Relaxed structures: amorphous Zn74W20Ga6 oxide

A learned potential made each cell by melting and quenching, and DFT then relaxed it at 0 K.

A cell of the glass, with its volume free (Ga2O57W8Zn30), relaxed in r2SCAN+rVV10:
97
Lattice="11.0106 0 0 0 11.0106 0 0 0 11.0106" pbc="T T T"
O 5.636 2.842 0.003
O 8.075 8.865 0.3
O 2.728 0.998 0.419
O 0.276 8.18 0.414
O 8.218 3.291 0.506
Zn 0.943 3.405 0.476
O 3.038 7.244 0.52
W 7.829 5.028 0.703
O 9.365 5.91 0.675
Zn 9.229 10.438 0.749
O 6.305 6.276 0.814
O 7.721 0.818 0.892
Zn 6.219 8.473 0.954
Zn 4.132 3.509 1.09
O 5.008 10.509 1.434
W 3.488 0.389 1.857
O 2.479 9.767 2.03
O 0.976 3.855 2.26
Zn 3.441 8.143 2.287
O 4.207 2.02 2.415
O 10.227 10.294 2.37
O 7.379 4.891 2.544
Zn 5.611 6.102 2.642
O 4.33 4.689 2.717
O 5.347 8.054 2.67
Zn 2.376 4.914 2.951
O 7.662 10.413 3.072
O 1.891 0.999 3.249
O 2.335 6.881 3.234
O 9.484 1.832 3.283
Zn 1.062 10.099 3.278
Zn 5.807 9.916 3.399
Zn 0.491 2.504 3.486
Zn 8.172 3.461 3.629
W 9.158 0.1 3.74
Zn 5.042 3.196 3.826
O 4.248 10.898 4.105
O 6.705 2.511 4.315
Ga 3.024 1.204 4.739
O 2.197 8.873 4.727
O 10.758 10.466 4.729
O 9.477 4.085 4.896
O 1.982 5.214 4.966
W 2.284 7.029 5.134
O 3.655 2.856 5.193
O 6.323 9.346 5.279
O 0.63 2.59 5.428
O 8.493 0.213 5.465
Zn 6.893 1.243 5.684
O 9.05 8.256 5.676
Zn 3.719 9.803 5.686
O 3.905 7.002 5.886
Zn 10.878 8.956 5.998
O 2.335 0.294 6.175
Zn 0.331 0.775 6.205
Zn 2.084 3.722 6.227
O 0.886 7.317 6.353
W 7.488 8.668 6.437
W 10.095 3.681 6.527
O 5.619 1.323 7.024
Zn 4.578 2.936 7.01
Zn 5.152 6.022 7.019
O 5.871 4.314 7.084
O 6.758 7.18 7.059
O 0.449 4.714 7.159
O 9.981 2.001 7.273
O 4.492 9.609 7.443
O 8.898 4.527 7.524
O 0.231 10.209 7.465
O 2.958 3.494 7.94
Zn 0.002 6.433 7.948
O 7.826 9.707 7.884
Zn 2.025 10.539 8.057
Ga 4.889 0.227 8.258
Zn 7.239 4.044 8.322
Zn 9.905 9.622 8.692
O 4.241 6.375 8.768
Zn 4.18 8.345 8.811
O 3.255 0.684 8.883
O 10 7.712 8.89
O 7.937 2.358 9.169
Zn 3.009 4.947 9.217
Zn 9.938 1.694 9.271
O 2.256 8.87 9.295
Zn 2.381 2.241 9.518
O 1.315 6.123 9.55
O 6.122 0.347 9.71
Zn 7.194 9.651 9.728
O 0.473 2.544 9.927
O 7.272 5.2 9.894
Zn 5.793 6.471 9.923
O 9.442 10.959 9.926
O 5.67 8.446 10.052
W 1.667 7.634 10.483
W 6.989 1.757 10.611
Zn 9.438 7.604 10.737
O 2.818 3.847 10.797

A cell of the glass, with its volume free (Ga2O56W8Zn29), relaxed in r2SCAN+rVV10:
95
Lattice="10.8722 0 0 0 10.8722 0 0 0 10.8722" pbc="T T T"
O 9.833 10.044 0.036
Zn 9.004 3.172 0.317
W 0.935 1.221 0.552
O 9.826 7.119 0.582
O 5.759 8.665 0.569
O 1.936 2.787 0.695
O 5.798 5.347 0.665
Zn 0.39 5.857 1.045
Zn 4.022 2.054 1.363
O 7.966 10.801 1.649
Zn 9.835 10.02 1.939
O 0.006 0.794 2.069
O 2.355 8.905 2.062
Zn 6.579 9.246 2.112
O 2.717 0.764 2.223
O 5.799 1.428 2.23
O 8.328 2.543 2.174
W 5.925 6.024 2.332
O 1.529 5.58 2.447
O 7.239 7.265 2.45
Zn 9.197 7.27 2.406
O 4.005 3.573 2.54
Zn 2.104 3.816 2.635
Zn 2.534 7.093 2.775
W 7.416 1.194 2.911
O 4.467 6.809 2.918
W 2.595 10.19 3.271
O 9.733 8.843 3.388
O 6.433 4.804 3.503
O 9.737 5.882 3.608
Zn 5.269 3.223 3.823
O 6.893 10.121 3.764
O 1.211 2.787 3.936
Zn 10.806 1.401 4.073
O 4.102 10.12 4.211
O 8.932 0.85 4.338
O 1.123 10.515 4.277
O 2.103 7.864 4.544
O 6.512 2.007 4.613
Zn 0.373 8.542 4.654
Zn 8.687 9.767 4.886
O 9.383 3.548 5.201
Zn 5.765 9.489 5.185
W 9.928 5.244 5.256
Zn 2.229 2.515 5.419
Zn 8.23 2.145 5.691
Zn 2.539 6.444 5.713
O 0.757 5.43 5.769
O 10.101 8.881 6.143
O 3.988 5.336 6.239
O 0.514 1.685 6.257
Zn 5.396 1.713 6.34
O 8.824 6.159 6.317
O 4.684 8.249 6.284
O 3.742 2.545 6.406
O 7.421 9.299 6.363
O 2.161 10.157 7.025
O 4.955 10.748 6.978
Zn 8.67 7.94 7.15
O 7.169 1.73 7.245
Zn 4.989 6.549 7.209
W 3.735 9.424 7.406
Zn 0.362 9.611 7.492
O 2.659 7.527 7.632
Zn 3.721 3.995 7.692
Zn 7.072 10.654 7.668
O 9.685 3.126 7.931
W 0.036 1.831 7.973
O 10.139 0.208 8.208
Zn 7.83 3.039 8.543
O 0.055 5.939 8.546
O 1.586 2.409 8.695
O 5.865 6.767 8.833
O 5.316 3.715 8.903
O 2.53 5.033 8.891
W 1.619 6.706 8.964
O 0.616 8.433 9.004
O 8.616 7.739 9.098
O 4.011 9.281 9.127
O 6.84 10.206 9.471
O 7.864 4.642 9.656
Ga 6.108 5.182 9.692
Zn 9.344 5.806 9.701
Zn 6.762 8.244 9.773
Zn 5.776 2.149 9.964
Zn 1.281 3.896 9.981
Ga 10.029 8.45 10.131
O 10.481 1.799 10.322
O 7.681 2.027 10.258
Zn 8.286 0.211 10.448
O 4.433 1.112 10.643
Zn 4.986 10.204 10.608
O 1.737 10.814 10.614
O 1.8 6.834 10.718
O 10.456 4.441 10.852

A cell of the glass, with its volume free (Ga4O60W8Zn30), relaxed in r2SCAN+rVV10:
102
Lattice="10.9345 0 0 0 10.9345 0 0 0 10.9345" pbc="T T T"
Ga 2.111 8.635 0.375
O 0.936 10.047 0.379
Zn 2.702 5.73 0.497
Ga 8.521 4.774 0.634
O 5.07 0.731 0.716
O 0.042 2.203 0.674
O 1.156 7.033 0.693
W 4.02 2.168 0.801
Zn 5.572 5.307 0.98
Zn 5.333 9.761 1.079
Ga 1.069 0.745 1.237
O 7.063 8.938 1.39
O 2.623 3.497 1.451
O 5.187 3.306 1.611
O 3.478 8.916 1.62
O 9.123 6.263 1.678
O 8.373 3.411 1.815
O 2.808 0.989 1.905
O 3.649 5.66 2.207
Zn 9.814 2.329 2.349
O 6.59 6.339 2.305
Zn 10.933 6.81 2.326
W 7.977 7.726 2.313
O 9.663 8.553 2.421
O 10.886 0.664 2.826
Zn 6.78 3.102 2.825
Zn 3.604 7.394 2.901
O 0.884 5.072 3.031
Zn 3.387 10.433 3.025
O 7.253 1.239 3.087
O 5.306 10.286 3.184
W 2.457 4.325 3.285
O 1.342 7.714 3.412
Zn 9.845 10.128 3.541
O 2.101 2.729 4.003
O 7.661 7.924 4.045
Zn 6.604 5.672 4.148
O 10.018 3.04 4.166
W 6.517 0.144 4.302
O 5.94 3.892 4.331
Zn 0.939 1.23 4.477
O 3.544 8.32 4.541
O 2.132 10.486 4.508
O 8.309 10.521 4.673
O 3.181 5.082 4.773
W 1.593 8.725 4.87
O 8.455 5.254 4.956
O 10.79 9.234 5.095
O 5.668 1.259 5.392
W 9.292 3.812 5.586
O 6.164 9.631 5.695
O 5.912 6.486 5.784
Zn 4.936 8.131 5.798
Zn 8.056 8.956 5.792
Zn 6.165 3.033 6.047
O 0.238 1.374 6.221
O 8.127 2.598 6.191
Zn 4.444 5.267 6.244
O 10.797 4.347 6.524
O 1.698 7.882 6.481
Zn 7.436 6.207 6.979
O 8.69 7.739 7.045
Zn 1.012 2.846 7.121
Zn 10.565 7.853 7.302
Zn 5.63 10.252 7.488
Zn 10.766 0.195 7.581
O 2.911 2.927 7.632
O 5.555 4.087 7.561
O 4.287 8.786 7.635
O 8.464 4.768 7.748
O 3.786 6.215 7.929
O 2.409 0.228 7.983
Zn 2.273 9.198 8.015
O 0.326 9.378 8.213
O 7.351 10.046 8.236
O 5.013 0.933 8.338
Ga 10.142 4.718 8.506
O 0.101 6.373 8.493
Zn 1.973 6.326 8.58
O 6.402 7.17 8.594
W 3.375 1.535 8.693
O 0.114 3.103 8.842
Zn 4.091 4.484 8.922
Zn 8.028 8.402 8.899
Zn 7.769 0.718 8.962
Zn 7.027 3.956 8.955
O 9.774 0.408 9.231
W 4.756 7.611 9.181
O 2.674 8.076 9.605
O 7.867 2.396 9.664
O 2.279 4.795 9.83
Zn 9.732 2.163 10.035
O 4.435 2.875 10.03
Zn 10.393 9.723 10.036
O 5.154 9.003 10.201
O 9.254 8.21 10.302
O 2.522 1.493 10.377
Zn 10.476 6.787 10.447
O 10.037 4.844 10.478
O 4.497 6.314 10.514
Zn 1.041 3.556 10.594
O 6.989 5.022 10.62

A cell of the glass, with its volume free (Ga2O61W9Zn31), relaxed in r2SCAN+rVV10:
103
Lattice="10.8628 0 0 0 10.8628 0 0 0 10.8628" pbc="T T T"
O 6.194 7.665 0.045
Zn 7.186 10.266 0.056
O 2.187 5.409 0.225
Zn 10.4 0.817 0.276
O 8.44 0.912 0.295
W 7.248 2.373 0.284
O 8.496 8.704 0.269
O 8.664 3.476 0.566
O 5.949 3.87 0.566
Zn 4.155 0.918 0.78
O 0.618 2.44 0.804
O 3.131 8.497 0.991
O 8.046 6.158 1.166
Zn 10.236 8.78 1.23
O 3.623 2.859 1.32
Zn 1.991 10.061 1.415
O 10.561 5.169 1.458
W 7.274 7.778 1.626
O 0.129 10.506 1.715
W 1.661 5.895 1.88
O 6.422 9.609 1.892
O 6.63 1.952 2.058
Ga 1.944 2.681 2.058
Zn 10.004 3.383 2.053
O 0.64 7.377 2.189
Zn 4.479 9.211 2.155
O 3.513 0.072 2.399
Zn 5.276 3.366 2.381
O 3.263 6.276 2.634
O 5.973 7.01 2.601
Zn 9.512 6.282 2.678
O 8.768 8.146 2.775
O 1.561 4.348 2.913
Zn 6.789 0.299 3.116
Zn 10.726 0.598 3.472
O 1.623 1.735 3.571
O 9.974 2.515 3.747
O 8.435 5.076 3.762
O 5.422 4.492 3.873
Ga 4.741 6.341 3.881
O 8.443 0.095 3.965
O 4.444 8.389 4.03
Zn 3.311 1.12 4.253
O 5.283 0.268 4.426
Zn 9.202 9.279 4.565
Zn 0.761 3.143 4.724
O 10.853 10.186 4.865
Zn 8.596 1.696 4.991
O 7.061 2.948 5.021
W 7.244 4.747 5.043
O 6.275 6.389 5.123
O 3.569 5.68 5.292
O 1.839 7.764 5.297
W 4.61 9.645 5.312
O 0.743 5.078 5.448
O 8.944 7.685 5.538
O 2.981 10.468 5.512
O 3.307 2.576 5.657
Zn 4.707 3.745 5.671
Zn 1.296 9.587 5.99
W 2.028 6.218 6.099
Zn 9.908 6.2 6.127
Zn 7.221 7.704 6.245
O 6.308 9.482 6.198
O 8.464 4.955 6.419
O 0.662 2.329 6.521
O 4.11 8.542 6.775
O 8.964 1.674 6.923
O 5.918 4.501 6.961
O 0.471 6.825 7.306
Zn 2.623 2.778 7.399
O 4.881 0.179 7.694
O 2.792 5.854 7.785
W 10.32 2.293 7.91
Zn 4.932 5.909 7.927
O 6.187 7.49 7.921
O 1.28 9.197 7.91
W 5.378 9.339 8.116
Zn 7.611 4.262 8.158
O 9.277 8.455 8.372
O 9.569 3.755 8.621
O 1.239 3.379 8.71
Zn 5.338 1.679 8.833
W 0.052 8.015 8.787
O 3.736 2.709 9.07
O 6.865 9.708 9.073
O 10.713 1.051 9.178
Zn 1.466 5.205 9.204
O 7.004 2.696 9.302
O 4.098 8.932 9.342
O 7.907 5.75 9.407
Zn 7.696 7.733 9.378
Zn 2.328 9.805 9.443
O 10.844 6.393 9.718
O 4.621 5.739 9.869
Zn 1.837 2.094 10.014
O 0.537 8.908 10.325
Zn 4.063 3.992 10.507
O 2.508 0.406 10.597
Zn 9.417 5.242 10.589
O 5.782 0.942 10.668
Zn 6.459 5.57 10.665
Zn 4.145 7.41 10.701
